Relaxed crystal structures

La8Ge5S (I-4), relaxed in r2SCAN:
{"group": "I-4", "cell": {"a": 9.286, "c": 9.349}, "sites": [["La", "8g", 0.068, 0.3152, 0.9379], ["La", "8g", 0.0692, 0.1873, 0.3072], ["Ge", "2a", 0, 0, 0], ["Ge", "8g", 0.1251, 0.2477, 0.6242], ["S", "2c", 0, 0.5, 0.25]]}

La4Ge2Sb (I-42d), relaxed in r2SCAN:
{"group": "I-42d", "cell": {"a": 9.552, "c": 9.432}, "sites": [["La", "16e", 0.0675, 0.1762, 0.3155], ["Ge", "8d", 0.3704, 0.25, 0.125], ["Sb", "4a", 0, 0, 0]]}
